Relaxed point defects in ZnTiNb2O8 (P2)

Each is one defect in a periodic cell, named by the atoms that it adds and removes. Nearby atoms may have rearranged, and its site needn't be the most stable one. Unless it was free, the lattice is the bulk crystal's, which may come from another functional.

Nb in place of one Zn atom (Nb17O64Ti8Zn7, charge +3), loosely relaxed in r2SCAN:
96
Lattice="9.3984 -5.6872 -0.0043 -9.3984 -5.6872 0.0043 0.2623 -5.6872 -9.9125" pbc="T T T"
Ti 2.64 -14.257 -9.855
Zn 4.965 -11.323 -9.91
Ti 2.624 -8.692 -9.897
O 8.389 -10.28 -9.056
O -0.818 -7.413 -9.075
O -0.915 -13.188 -9.019
O 3.793 -13.119 -9.024
O -5.822 -10.167 -9.017
O -1.109 -10.148 -8.98
O 3.596 -10.146 -8.993
O 3.787 -7.458 -9.047
O 6.216 -9.003 -8.353
O 1.465 -14.636 -8.333
O -3.433 -11.864 -8.259
O 1.267 -11.834 -8.254
O 5.994 -11.84 -8.251
O 1.46 -8.952 -8.337
O -3.226 -8.941 -8.336
O 1.31 -6.16 -8.28
Nb 4.904 -7.87 -7.486
Nb 0.199 -13.504 -7.417
Nb -6.772 -10.68 -7.397
Nb -2.172 -10.737 -7.423
Nb 2.531 -10.711 -7.417
Nb 7.198 -10.701 -7.365
Nb 0.188 -7.883 -7.376
Nb -4.464 -7.818 -7.409
O -0.859 -6.161 -6.666
O -0.88 -11.848 -6.614
O 3.821 -11.849 -6.646
O 8.32 -8.971 -6.554
O 3.834 -6.18 -6.631
O -5.757 -8.976 -6.548
O -1.087 -8.975 -6.515
O 3.628 -8.948 -6.531
O -3.207 -10.179 -5.868
O 1.488 -10.147 -5.866
O 6.003 -7.486 -5.875
O 1.322 -7.429 -5.86
O 1.509 -4.48 -5.885
O 1.317 -13.14 -5.825
O 6.194 -10.211 -5.841
O -3.399 -7.451 -5.826
Zn -4.568 -11.372 -4.957
Ti -6.915 -8.661 -4.978
Ti 2.488 -8.614 -4.967
Ti 7.172 -8.614 -4.953
Zn -4.569 -5.726 -4.956
Zn 0.128 -5.634 -4.972
Zn 0.133 -11.318 -4.945
Ti -2.217 -8.66 -4.931
O 3.467 -10.211 -4.078
O -5.734 -7.452 -4.086
O -1.051 -7.452 -4.092
O 8.342 -7.429 -4.064
O -1.246 -10.165 -4.029
O 3.659 -7.486 -4.048
O -1.223 -4.458 -4.049
O 3.471 -4.492 -4.047
O -3.377 -8.975 -3.363
O 1.342 -8.971 -3.365
O 6.034 -8.947 -3.387
O 1.353 -3.288 -3.397
O -3.558 -6.16 -3.271
O 1.143 -6.16 -3.302
O 5.826 -6.179 -3.291
O 1.121 -11.848 -3.249
Nb 2.462 -10.701 -2.553
Nb -2.367 -10.678 -2.514
Nb -4.671 -7.818 -2.499
Nb 0.064 -7.817 -2.495
Nb -2.269 -5.023 -2.499
Nb 2.433 -5.049 -2.492
Nb 0.075 -2.197 -2.543
Nb 4.755 -7.869 -2.435
O -5.731 -6.153 -1.666
O 3.695 -6.179 -1.658
O -1.004 -6.148 -1.664
O -1.202 -8.951 -1.579
O 3.446 -9.002 -1.566
O 8.35 -6.162 -1.644
O -1.195 -3.263 -1.577
O 3.491 -3.253 -1.577
O 1.27 -10.279 -0.864
O 1.179 -7.502 -0.898
O 5.877 -7.459 -0.875
O -3.527 -7.431 -0.894
O -3.332 -4.46 -0.922
O 1.373 -4.462 -0.934
O 6.083 -4.479 -0.899
O 1.08 -1.727 -0.842
Ti -2.375 -8.568 -0.057
Zn -4.703 -5.636 -0.006
Zn -0.001 -5.615 -0.002
Ti -2.362 -3.007 -0.019
Nb 0.001 -0.042 -0.004

Ti in place of one Zn atom (Nb40O160Ti21Zn19, charge +2), loosely relaxed in r2SCAN:
240
Lattice="14.2288 0 -4.9627 4.3058 0 14.8666 9.2673 -11.3744 4.952" pbc="T T T"
O 10.558 -0.476 -3.308
Nb 14.157 -2.169 -2.455
O 17.783 -6.159 -1.682
O 8.396 -0.476 -1.682
O 13.102 -0.472 -1.701
O 12.889 -3.271 -1.576
O 19.979 -7.45 -0.913
O 15.456 -4.478 -0.922
O 10.574 -1.773 -0.896
O 15.289 -1.758 -0.919
Ti 21.13 -8.608 -0.064
Zn 14.096 -5.659 0.003
Zn 18.795 -5.648 -0.012
Ti 7.045 -2.959 -0.002
Ti 11.732 -2.958 0.01
Ti 16.456 -2.962 0.002
O 22.242 -10.304 0.821
O 12.914 -7.485 0.9
O 17.636 -7.469 0.87
O 8.022 -4.486 0.911
O 12.723 -4.49 0.907
O 17.419 -4.493 0.902
O 3.513 -1.767 0.892
O 8.217 -1.773 0.884
O 12.925 -1.773 0.868
O 20.053 -8.992 1.547
O 15.291 -8.962 1.569
O 19.812 -6.179 1.65
O 5.895 -3.276 1.568
O 10.595 -3.274 1.572
O 15.299 -3.279 1.564
O 1.008 -0.446 1.614
O 10.404 -6.16 1.666
O 15.099 -6.182 1.674
O 5.704 -0.471 1.673
O 10.403 -0.476 1.66
O 15.108 -0.479 1.654
Nb 18.748 -7.863 2.447
Nb 16.381 -10.717 2.471
Nb 21.059 -10.717 2.482
Nb 14.015 -7.862 2.495
Nb 9.325 -7.818 2.457
Nb 6.979 -5.03 2.475
Nb 11.688 -5.033 2.475
Nb 16.381 -5.05 2.47
Nb 4.64 -2.154 2.48
Nb 14.028 -2.154 2.463
Nb 9.325 -2.15 2.479
O 22.165 -8.976 3.341
O 8.258 -6.159 3.29
O 12.951 -6.179 3.291
O 17.664 -6.182 3.266
O 3.562 -0.47 3.297
O 8.255 -0.473 3.286
O 12.952 -0.475 3.269
O 12.71 -8.992 3.393
O 17.471 -8.962 3.371
O 3.362 -3.269 3.384
O 8.06 -3.274 3.38
O 12.765 -3.278 3.373
O 17.464 -3.279 3.376
O 15.334 -10.17 4.032
O 20.038 -10.208 4.026
O 19.85 -7.485 4.04
O 5.931 -4.483 4.035
O 10.641 -4.494 4.039
O 15.343 -4.494 4.038
O 10.52 -10.304 4.119
O 10.436 -7.512 4.069
O 15.127 -7.469 4.071
O 5.74 -1.772 4.069
O 10.442 -1.776 4.064
O 15.14 -1.776 4.055
Zn 23.36 -11.341 4.943
Ti 16.325 -8.645 4.946
Ti 21.034 -8.643 4.945
Zn 18.665 -5.659 4.937
Ti 11.617 -2.962 4.948
Ti 16.307 -2.963 4.938
Zn 18.643 -11.354 4.955
Zn 13.974 -11.341 4.954
Ti 11.634 -8.608 5.006
Zn 9.266 -5.649 4.952
Zn 13.967 -5.647 4.952
Ti 6.917 -2.962 4.956
O 21.993 -10.173 5.847
O 8.098 -7.511 5.834
O 17.49 -7.454 5.832
O 22.192 -7.458 5.822
O 3.395 -1.776 5.847
O 8.092 -1.776 5.84
O 12.795 -1.771 5.833
O 12.585 -10.175 5.858
O 17.289 -10.17 5.864
O 12.785 -7.45 5.853
O 7.892 -4.493 5.865
O 12.602 -4.483 5.868
O 17.306 -4.478 5.863
O 17.474 -1.759 5.859
O 10.478 -8.951 6.548
O 19.871 -8.955 6.505
O 15.166 -8.949 6.522
O 5.769 -3.278 6.531
O 10.474 -3.274 6.523
O 15.172 -3.269 6.519
O 10.276 -6.159 6.613
O 14.98 -6.159 6.622
O 19.676 -6.159 6.609
O 5.582 -0.475 6.634
O 10.279 -0.473 6.617
O 14.972 -0.47 6.605
Nb 16.249 -10.714 7.434
Nb 20.944 -10.716 7.414
Nb 9.209 -7.818 7.448
Nb 18.603 -7.836 7.419
Nb 6.845 -5.033 7.428
Nb 11.555 -5.03 7.428
Nb 16.26 -5.023 7.419
Nb 20.947 -5.029 7.425
Nb 4.505 -2.154 7.44
Nb 9.208 -2.15 7.424
Nb 13.893 -2.153 7.423
Nb 18.605 -2.169 7.395
Nb 11.582 -10.695 7.457
Nb 13.932 -7.826 7.461
O 8.13 -6.16 8.237
O 12.833 -6.159 8.242
O 17.526 -6.156 8.235
O 22.219 -6.157 8.234
O 3.426 -0.479 8.249
O 8.131 -0.476 8.243
O 12.83 -0.471 8.229
O 12.635 -8.967 8.326
O 17.333 -8.953 8.332
O 22.026 -8.956 8.32
O 7.939 -3.274 8.332
O 12.639 -3.276 8.335
O 17.332 -3.263 8.327
O 17.525 -0.446 8.288
O 10.506 -10.177 8.994
O 15.204 -10.164 8.996
O 19.897 -10.17 8.98
O 24.6 -10.173 8.983
O 10.32 -7.462 9.033
O 15.017 -7.454 9.034
O 19.708 -7.452 9.011
O 5.81 -4.49 8.996
O 10.512 -4.486 8.993
O 15.217 -4.471 8.997
O 19.888 -4.453 8.979
O 5.61 -1.773 9.035
O 10.318 -1.773 9.019
O 15.021 -1.767 9.011
Zn 13.848 -11.338 9.918
Zn 18.534 -11.34 9.904
Zn 23.22 -11.337 9.888
Ti 16.202 -8.654 9.919
Ti 20.867 -8.653 9.889
Ti 11.494 -8.648 9.921
Zn 9.138 -5.641 9.91
Zn 13.835 -5.64 9.91
Zn 18.533 -5.642 9.904
Ti 6.802 -2.958 9.894
Ti 11.489 -2.959 9.906
Ti 16.176 -2.966 9.892
Ti 18.534 -0.058 9.903
O 17.444 -1.712 10.729
O 12.469 -10.173 10.823
O 17.171 -10.17 10.828
O 21.864 -10.164 10.811
O 12.664 -7.459 10.793
O 17.361 -7.453 10.796
O 22.052 -7.454 10.773
O 7.767 -4.483 10.83
O 12.472 -4.479 10.828
O 17.18 -4.452 10.828
O 21.851 -4.47 10.81
O 7.96 -1.773 10.799
O 12.665 -1.768 10.792
O 10.339 -8.96 11.482
O 15.042 -8.956 11.487
O 19.736 -8.953 11.475
O 24.433 -8.967 11.481
O 5.646 -3.271 11.48
O 10.339 -3.276 11.477
O 15.057 -3.25 11.477
O 19.736 -3.263 11.481
O 10.144 -6.163 11.576
O 14.849 -6.157 11.572
O 19.542 -6.155 11.572
O 5.432 -0.472 11.604
O 10.138 -0.476 11.584
Nb 23.137 -7.826 12.347
Nb 11.42 -10.724 12.385
Nb 16.123 -10.716 12.393
Nb 20.819 -10.714 12.373
Nb 25.485 -10.695 12.35
Nb 9.071 -7.835 12.385
Nb 13.77 -7.835 12.386
Nb 18.466 -7.836 12.389
Nb 11.42 -5.032 12.385
Nb 16.121 -5.028 12.382
Nb 20.807 -5.023 12.389
Nb 9.08 -2.157 12.382
Nb 13.76 -2.157 12.388
O 12.696 -6.163 13.193
O 17.392 -6.159 13.197
O 7.976 -0.475 13.211
O 12.502 -8.96 13.287
O 17.197 -8.955 13.302
O 21.903 -8.949 13.285
O 7.782 -3.25 13.293
O 12.501 -3.276 13.293
O 19.778 -10.17 13.942
O 24.482 -10.176 13.949
O 10.367 -4.479 13.942
O 15.072 -4.483 13.94
O 15.075 -10.173 13.96
O 10.177 -7.459 13.977
O 14.877 -7.457 13.985
O 19.579 -7.454 13.975
O 10.176 -1.768 13.978
O 5.395 -1.712 14.041
Zn 18.424 -11.354 14.852
Zn 13.707 -11.34 14.864
Zn 23.094 -11.341 14.854
Ti 11.347 -8.647 14.85
Ti 16.035 -8.643 14.863
Ti 20.744 -8.645 14.861
Zn 9.004 -5.639 14.86
Zn 13.702 -5.641 14.86
Ti 6.663 -2.966 14.878
O 12.521 -7.462 15.737
O 12.333 -10.177 15.776
O 17.029 -10.208 15.78
O 21.733 -10.17 15.775
O 14.904 -8.976 16.466
O 10.007 -6.159 16.527
Nb 16.01 -10.717 17.325
O 12.362 -8.951 18.221

Ti in place of one Nb atom (Nb39O160Ti21Zn20, charge -1), loosely relaxed in r2SCAN:
240
Lattice="14.2288 0 -4.9627 4.3058 0 14.8666 9.2673 -11.3744 4.952" pbc="T T T"
O 10.544 -0.458 -3.276
Nb 14.163 -2.149 -2.484
O 17.788 -6.156 -1.673
O 8.39 -0.462 -1.667
O 13.095 -0.479 -1.675
O 12.894 -3.272 -1.578
O 19.979 -7.45 -0.897
O 15.467 -4.49 -0.92
O 10.575 -1.774 -0.881
O 15.272 -1.782 -0.889
Ti 21.187 -8.619 0.014
Zn 14.094 -5.653 0
Zn 18.798 -5.65 -0.005
Ti 7.049 -2.95 -0.002
Ti 11.748 -2.962 -0.002
Ti 16.448 -2.962 -0.004
O 22.109 -10.199 0.868
O 12.919 -7.459 0.884
O 17.618 -7.46 0.882
O 8.027 -4.478 0.91
O 12.725 -4.486 0.913
O 17.423 -4.488 0.907
O 3.525 -1.774 0.875
O 8.225 -1.765 0.884
O 12.923 -1.773 0.882
O 15.294 -8.957 1.573
O 19.996 -8.956 1.56
O 5.898 -3.254 1.573
O 10.599 -3.267 1.575
O 15.298 -3.27 1.571
O 10.405 -6.154 1.659
O 15.1 -6.162 1.668
O 19.803 -6.162 1.656
O 1.003 -0.48 1.668
O 5.709 -0.462 1.661
O 10.413 -0.466 1.666
O 15.111 -0.479 1.668
Nb 16.379 -10.709 2.474
Nb 21.115 -10.689 2.467
Nb 9.33 -7.833 2.471
Nb 14.012 -7.849 2.489
Nb 18.741 -7.837 2.474
Nb 6.981 -5.019 2.475
Nb 11.675 -5.027 2.479
Nb 16.375 -5.035 2.471
Nb 4.626 -2.128 2.48
Nb 9.332 -2.14 2.477
Nb 14.03 -2.146 2.478
O 22.187 -8.938 3.33
O 8.253 -6.154 3.282
O 12.954 -6.158 3.283
O 17.655 -6.158 3.281
O 3.554 -0.458 3.27
O 8.261 -0.467 3.284
O 12.956 -0.466 3.276
O 17.461 -8.957 3.375
O 12.741 -8.946 3.395
O 3.363 -3.267 3.38
O 8.062 -3.263 3.378
O 12.758 -3.269 3.381
O 17.461 -3.271 3.373
O 10.62 -10.169 4.044
O 15.331 -10.168 4.038
O 20.049 -10.162 4.033
O 5.933 -4.48 4.038
O 10.629 -4.495 4.045
O 15.333 -4.487 4.038
O 10.431 -7.45 4.063
O 15.139 -7.458 4.066
O 19.847 -7.45 4.056
O 5.743 -1.77 4.069
O 10.441 -1.778 4.071
O 15.139 -1.776 4.069
Zn 9.264 -11.347 4.948
Zn 18.68 -11.324 4.946
Zn 23.368 -11.347 4.95
Ti 16.317 -8.639 4.95
Ti 21.079 -8.64 4.879
Zn 18.672 -5.652 4.945
Ti 16.316 -2.963 4.95
Zn 13.953 -11.324 4.954
Ti 11.556 -8.64 5.02
Zn 9.261 -5.699 4.977
Zn 13.96 -5.651 4.955
Ti 6.916 -2.961 4.957
Ti 11.613 -2.97 4.959
O 8.117 -7.494 5.85
O 12.787 -7.45 5.843
O 17.495 -7.458 5.833
O 22.205 -7.448 5.834
O 3.393 -1.775 5.84
O 8.093 -1.773 5.838
O 12.786 -1.774 5.837
O 17.495 -1.776 5.829
O 12.584 -10.16 5.866
O 17.302 -10.167 5.861
O 22.014 -10.167 5.855
O 7.894 -4.491 5.86
O 12.591 -4.488 5.869
O 17.299 -4.487 5.861
O 15.173 -8.957 6.524
O 19.893 -8.945 6.505
O 5.77 -3.265 6.527
O 10.465 -3.273 6.535
O 15.171 -3.271 6.525
O 10.446 -8.938 6.57
O 10.276 -6.18 6.639
O 14.978 -6.158 6.618
O 19.679 -6.158 6.616
O 5.577 -0.47 6.617
O 10.279 -0.469 6.62
O 14.97 -0.475 6.616
Nb 11.516 -10.69 7.432
Nb 16.253 -10.708 7.425
Nb 20.956 -10.7 7.414
Ti 9.205 -7.785 7.436
Nb 13.891 -7.837 7.426
Nb 18.622 -7.85 7.412
Nb 6.868 -5.047 7.432
Nb 11.535 -5.047 7.431
Nb 16.257 -5.035 7.427
Nb 20.956 -5.026 7.421
Nb 4.504 -2.148 7.435
Nb 9.202 -2.141 7.431
Nb 13.899 -2.149 7.426
Nb 18.602 -2.145 7.422
O 8.13 -6.179 8.222
O 12.83 -6.163 8.242
O 17.533 -6.162 8.229
O 22.228 -6.154 8.239
O 3.433 -0.474 8.245
O 8.125 -0.469 8.24
O 12.826 -0.471 8.244
O 17.522 -0.479 8.23
O 12.638 -8.957 8.341
O 17.34 -8.958 8.326
O 22.035 -8.954 8.331
O 7.939 -3.273 8.329
O 12.634 -3.265 8.335
O 17.335 -3.27 8.328
O 10.524 -10.201 9.029
O 15.212 -10.173 8.993
O 19.907 -10.164 8.982
O 24.606 -10.172 8.986
O 10.289 -7.498 9.009
O 15.016 -7.46 9.017
O 19.716 -7.459 9.014
O 5.813 -4.489 8.994
O 10.509 -4.494 9.003
O 15.21 -4.489 8.991
O 19.907 -4.486 8.987
O 5.618 -1.773 9.024
O 10.311 -1.773 9.024
O 15.011 -1.776 9.021
Zn 13.822 -11.33 9.899
Zn 18.541 -11.333 9.902
Zn 23.234 -11.335 9.9
Ti 11.453 -8.621 9.888
Ti 16.19 -8.641 9.897
Ti 20.89 -8.639 9.907
Zn 9.134 -5.694 9.889
Zn 13.834 -5.651 9.902
Zn 18.537 -5.654 9.898
Ti 6.791 -2.968 9.903
Ti 11.488 -2.961 9.906
Ti 16.185 -2.962 9.903
O 12.473 -10.168 10.835
O 17.169 -10.171 10.818
O 21.861 -10.175 10.817
O 12.655 -7.451 10.795
O 17.363 -7.458 10.791
O 22.062 -7.462 10.796
O 7.773 -4.492 10.818
O 12.471 -4.48 10.824
O 17.166 -4.49 10.818
O 21.864 -4.486 10.817
O 7.964 -1.777 10.791
O 12.661 -1.77 10.793
O 17.362 -1.782 10.787
O 10.344 -8.955 11.496
O 15.045 -8.954 11.477
O 19.737 -8.956 11.479
O 24.433 -8.956 11.471
O 5.645 -3.269 11.481
O 10.342 -3.263 11.485
O 15.041 -3.267 11.482
O 19.739 -3.272 11.477
O 10.152 -6.154 11.578
O 14.845 -6.157 11.571
O 19.544 -6.159 11.571
O 5.449 -0.466 11.584
O 10.144 -0.467 11.576
Nb 11.429 -10.714 12.381
Nb 16.117 -10.712 12.379
Nb 20.82 -10.712 12.386
Nb 25.507 -10.714 12.384
Nb 9.076 -7.832 12.39
Nb 13.763 -7.837 12.372
Nb 18.47 -7.835 12.383
Nb 23.178 -7.837 12.398
Nb 11.423 -5.019 12.387
Nb 16.119 -5.028 12.383
Nb 20.819 -5.028 12.382
Nb 9.072 -2.14 12.386
Nb 13.778 -2.128 12.382
O 12.697 -6.155 13.193
O 17.394 -6.158 13.193
O 7.993 -0.465 13.196
O 12.506 -8.956 13.293
O 17.201 -8.956 13.286
O 21.893 -8.955 13.288
O 7.805 -3.267 13.288
O 12.506 -3.254 13.289
O 15.077 -10.175 13.948
O 19.769 -10.171 13.947
O 24.465 -10.17 13.928
O 15.074 -4.486 13.948
O 10.185 -7.454 13.982
O 14.878 -7.461 13.97
O 19.577 -7.457 13.975
O 10.377 -4.479 13.952
O 5.482 -1.774 13.979
O 10.18 -1.765 13.977
Zn 13.703 -11.334 14.867
Zn 18.397 -11.333 14.862
Zn 23.117 -11.33 14.864
Ti 11.356 -8.647 14.864
Ti 16.051 -8.641 14.86
Ti 20.749 -8.641 14.868
Zn 9.008 -5.65 14.869
Zn 13.701 -5.649 14.861
Ti 6.656 -2.961 14.864
O 12.527 -7.454 15.745
O 12.333 -10.17 15.779
O 17.033 -10.164 15.783
O 21.727 -10.173 15.772
O 14.905 -8.955 16.434
O 10.014 -6.155 16.535
Nb 15.982 -10.7 17.351
O 12.367 -8.955 18.232
